Relaxed structures from a DFT study of RhO(Me-amd) adsorbed on Rh(111)

They can include metastable forms and reference structures, such as a clean host or a free molecule. Learned potentials proposed many of the starting structures, and made any amorphous part.

A slab (C4H9N2ORh65), relaxed in rev-vdW-DF2 with the first 32 atoms held:
81
Lattice="10.7803 0 0 -5.3901 9.336 0 0 0 25" pbc="T T F"
Rh 0 1.556 6
Rh 2.695 1.556 6
Rh 5.39 1.556 6
Rh 8.085 1.556 6
Rh -1.347 3.89 6
Rh 1.347 3.89 6
Rh 4.043 3.89 6
Rh 6.738 3.89 6
Rh -2.695 6.224 6
Rh 0 6.224 6
Rh 2.695 6.224 6
Rh 5.39 6.224 6
Rh -4.043 8.558 6
Rh -1.348 8.558 6
Rh 1.348 8.558 6
Rh 4.043 8.558 6
Rh 1.347 0.778 8.2
Rh 4.043 0.778 8.2
Rh 6.738 0.778 8.2
Rh 9.433 0.778 8.2
Rh 0 3.112 8.2
Rh 2.695 3.112 8.2
Rh 5.39 3.112 8.2
Rh 8.085 3.112 8.2
Rh -1.347 5.446 8.2
Rh 1.347 5.446 8.2
Rh 4.043 5.446 8.2
Rh 6.738 5.446 8.2
Rh -2.695 7.78 8.2
Rh 0 7.78 8.2
Rh 2.695 7.78 8.2
Rh 5.39 7.78 8.2
Rh 5.377 0.006 10.36
Rh 8.08 0.021 10.382
Rh 10.773 0.006 10.364
Rh 1.338 2.337 10.358
Rh 4.035 2.332 10.357
Rh 6.754 2.329 10.388
Rh 9.427 2.338 10.388
Rh -2.694 4.669 10.384
Rh -0.026 4.664 10.386
Rh 2.681 4.674 10.355
Rh 5.395 4.675 10.357
Rh -4.052 7.031 10.397
Rh -1.361 7.004 10.36
Rh 1.334 7.007 10.356
Rh 4.036 7.015 10.366
Rh -2.727 9.328 10.396
Rh 0.038 1.618 12.511
Rh 2.697 1.579 12.521
Rh 5.36 1.565 12.524
Rh 1.358 3.9 12.518
Rh 4.024 3.901 12.525
Rh 6.688 3.913 12.524
Rh -2.71 6.238 12.527
Rh -0.008 6.235 12.521
Rh 2.676 6.222 12.521
Rh 5.357 6.215 12.522
Rh 3.983 8.51 12.525
Rh -1.35 8.56 12.534
Rh 1.306 8.554 12.518
Rh 8.059 1.571 12.695
Rh -1.377 3.899 12.657
Rh -4.049 8.557 12.71
O -4.659 8.871 14.494
Rh 9.948 0.558 14.575
N -1.578 3.825 14.711
N 8.154 1.721 14.807
H -0.162 5.357 14.867
H 1.635 9.3 15.001
H 6.123 1.437 15.435
C 8.47 2.954 15.371
C -1.036 4.985 15.426
C 7.107 0.939 15.5
H -1.773 5.806 15.481
H -0.695 4.715 16.438
H 7.364 0.764 16.558
H 6.838 3.132 16.737
C 7.931 3.257 16.745
H 8.145 4.282 17.053
H 8.334 2.567 17.503

A slab (C4H9N2ORh65), relaxed in rev-vdW-DF2 with the first 32 atoms held:
81
Lattice="10.7803 0 0 -5.3901 9.336 0 0 0 25" pbc="T T F"
Rh 0 1.556 6
Rh 2.695 1.556 6
Rh 5.39 1.556 6
Rh 8.085 1.556 6
Rh -1.347 3.89 6
Rh 1.347 3.89 6
Rh 4.043 3.89 6
Rh 6.738 3.89 6
Rh -2.695 6.224 6
Rh 0 6.224 6
Rh 2.695 6.224 6
Rh 5.39 6.224 6
Rh -4.043 8.558 6
Rh -1.348 8.558 6
Rh 1.348 8.558 6
Rh 4.043 8.558 6
Rh 1.347 0.778 8.2
Rh 4.043 0.778 8.2
Rh 6.738 0.778 8.2
Rh 9.433 0.778 8.2
Rh 0 3.112 8.2
Rh 2.695 3.112 8.2
Rh 5.39 3.112 8.2
Rh 8.085 3.112 8.2
Rh -1.347 5.446 8.2
Rh 1.347 5.446 8.2
Rh 4.043 5.446 8.2
Rh 6.738 5.446 8.2
Rh -2.695 7.78 8.2
Rh 0 7.78 8.2
Rh 2.695 7.78 8.2
Rh 5.39 7.78 8.2
Rh 8.086 0.005 10.396
Rh 1.331 2.334 10.351
Rh 4.041 2.336 10.353
Rh 6.742 2.331 10.38
Rh 9.411 2.33 10.382
Rh -0.008 4.672 10.358
Rh 2.688 4.688 10.372
Rh 5.382 4.68 10.368
Rh 8.074 4.667 10.357
Rh -1.351 6.999 10.366
Rh 1.361 7.025 10.422
Rh 4.033 7.016 10.354
Rh 6.712 6.995 10.386
Rh -2.703 9.327 10.351
Rh 0.017 9.323 10.387
Rh 5.372 9.333 10.368
Rh 2.672 1.549 12.518
Rh 0.011 1.555 12.52
Rh 5.336 1.576 12.513
Rh 4.034 3.827 12.514
Rh -1.354 3.91 12.518
Rh 1.314 3.86 12.522
Rh 6.726 3.905 12.52
Rh -2.721 6.225 12.532
Rh -0.02 6.211 12.528
Rh -4.046 8.565 12.525
Rh -1.387 8.555 12.521
Rh 8.066 1.585 12.649
Rh 2.679 6.121 12.579
Rh 5.389 6.238 12.64
Rh 4.076 8.62 12.55
Rh 1.28 8.614 12.696
O 4.024 6.131 14.127
Rh 2.916 7.675 14.565
N 7.871 1.634 14.696
H -1.386 3.061 14.83
N 1.292 8.952 14.838
H 0.053 7.274 15.064
C 7.062 0.843 15.367
C 8.489 2.767 15.388
H 7.816 3.642 15.417
H -0.765 8.814 15.418
C 0.183 8.259 15.53
H 8.8 2.495 16.409
H 0.4 8.113 16.601
H 5.403 1.184 16.669
C 6.501 1.241 16.707
H 6.77 2.266 16.973
H 6.838 0.567 17.51

A slab (C4H9N2ORh65), relaxed in rev-vdW-DF2 with the first 32 atoms held:
81
Lattice="10.7803 0 0 -5.3901 9.336 0 0 0 25" pbc="T T F"
Rh 0 1.556 6
Rh 2.695 1.556 6
Rh 5.39 1.556 6
Rh 8.085 1.556 6
Rh -1.347 3.89 6
Rh 1.347 3.89 6
Rh 4.043 3.89 6
Rh 6.738 3.89 6
Rh -2.695 6.224 6
Rh 0 6.224 6
Rh 2.695 6.224 6
Rh 5.39 6.224 6
Rh -4.043 8.558 6
Rh -1.348 8.558 6
Rh 1.348 8.558 6
Rh 4.043 8.558 6
Rh 1.347 0.778 8.2
Rh 4.043 0.778 8.2
Rh 6.738 0.778 8.2
Rh 9.433 0.778 8.2
Rh 0 3.112 8.2
Rh 2.695 3.112 8.2
Rh 5.39 3.112 8.2
Rh 8.085 3.112 8.2
Rh -1.347 5.446 8.2
Rh 1.347 5.446 8.2
Rh 4.043 5.446 8.2
Rh 6.738 5.446 8.2
Rh -2.695 7.78 8.2
Rh 0 7.78 8.2
Rh 2.695 7.78 8.2
Rh 5.39 7.78 8.2
Rh 9.426 2.332 10.346
Rh 5.378 0.007 10.36
Rh 8.069 0.004 10.352
Rh 1.347 2.343 10.367
Rh 4.036 2.345 10.363
Rh 6.732 2.366 10.394
Rh -2.691 4.67 10.351
Rh -0.004 4.672 10.367
Rh 2.679 4.672 10.378
Rh 5.388 4.671 10.374
Rh -4.03 6.994 10.387
Rh -1.346 6.983 10.424
Rh 1.319 6.995 10.376
Rh 4.024 6.988 10.388
Rh -2.698 9.333 10.363
Rh 5.386 9.332 10.353
Rh -0.001 1.549 12.521
Rh 2.699 1.56 12.528
Rh 5.39 1.593 12.529
Rh 8.094 1.557 12.524
Rh -1.309 3.811 12.478
Rh 4.04 3.886 12.529
Rh 5.316 6.268 12.528
Rh -4.069 8.603 12.533
Rh -1.369 8.592 12.538
Rh 1.325 8.63 12.508
Rh 4.031 8.587 12.52
Rh 1.36 3.867 12.636
Rh 6.74 3.91 12.633
Rh -2.733 6.289 12.61
Rh 2.671 6.265 12.6
Rh 0.018 6.261 12.732
O 7.333 5.189 14.118
N 1.447 6.082 14.238
Rh -1.563 4.949 14.629
C 1.434 4.715 14.727
H 1.388 8.1 14.892
H 3.576 4.692 14.989
N 0.216 4.336 15.219
C 1.488 7.088 15.319
H 0.561 2.248 15.434
H 2.782 3.172 15.468
C 2.681 4.265 15.468
H 2.452 7.029 15.851
C 0.155 3.104 16.007
H 0.655 6.912 16.02
H -0.894 2.881 16.248
H 2.65 4.612 16.519
H 0.718 3.209 16.95

A slab (C4H9N2ORh65), relaxed in rev-vdW-DF2 with the first 32 atoms held:
81
Lattice="10.7803 0 0 -5.3901 9.336 0 0 0 25" pbc="T T F"
Rh 0 1.556 6
Rh 2.695 1.556 6
Rh 5.39 1.556 6
Rh 8.085 1.556 6
Rh -1.347 3.89 6
Rh 1.347 3.89 6
Rh 4.043 3.89 6
Rh 6.738 3.89 6
Rh -2.695 6.224 6
Rh 0 6.224 6
Rh 2.695 6.224 6
Rh 5.39 6.224 6
Rh -4.043 8.558 6
Rh -1.348 8.558 6
Rh 1.348 8.558 6
Rh 4.043 8.558 6
Rh 1.347 0.778 8.2
Rh 4.043 0.778 8.2
Rh 6.738 0.778 8.2
Rh 9.433 0.778 8.2
Rh 0 3.112 8.2
Rh 2.695 3.112 8.2
Rh 5.39 3.112 8.2
Rh 8.085 3.112 8.2
Rh -1.347 5.446 8.2
Rh 1.347 5.446 8.2
Rh 4.043 5.446 8.2
Rh 6.738 5.446 8.2
Rh -2.695 7.78 8.2
Rh 0 7.78 8.2
Rh 2.695 7.78 8.2
Rh 5.39 7.78 8.2
Rh 2.68 4.657 10.341
Rh -4.04 7.006 10.348
Rh 2.681 0.001 10.367
Rh 8.069 0.006 10.367
Rh 10.744 0.005 10.389
Rh 4.033 2.323 10.35
Rh 6.734 2.337 10.357
Rh -1.351 2.355 10.384
Rh 1.341 2.367 10.412
Rh -2.695 4.674 10.361
Rh -0.001 4.679 10.378
Rh 5.382 4.672 10.354
Rh -1.334 6.994 10.381
Rh 1.336 6.999 10.399
Rh 4.038 7.023 10.352
Rh 0.007 9.328 10.388
Rh 2.799 6.139 12.424
Rh -0.016 1.536 12.52
Rh 2.695 1.532 12.539
Rh 5.371 1.566 12.53
Rh 8.063 1.62 12.52
Rh 4.065 3.854 12.509
Rh 6.707 3.898 12.522
Rh 5.403 6.221 12.519
Rh -2.757 6.273 12.509
Rh -4.09 8.563 12.532
Rh -1.377 8.578 12.539
Rh -1.387 3.91 12.578
Rh 1.29 8.585 12.648
Rh -0.057 6.205 12.737
Rh 4.001 8.559 12.666
Rh 1.384 3.861 12.771
N -0.709 4.898 14.238
O 2.583 8.552 14.166
Rh 1.869 6.752 14.549
C 0.384 4.065 14.671
N 1.578 4.73 14.851
H -2.366 6.03 14.901
H -0.936 2.459 15.225
C -1.58 5.382 15.324
H 2.74 3.021 15.43
H 0.782 2.079 15.454
C 0.032 2.875 15.536
H 3.578 4.591 15.464
C 2.623 4.09 15.668
H -2.063 4.537 15.838
H -0.984 5.973 16.042
H -0.032 3.181 16.597
H 2.374 4.205 16.738
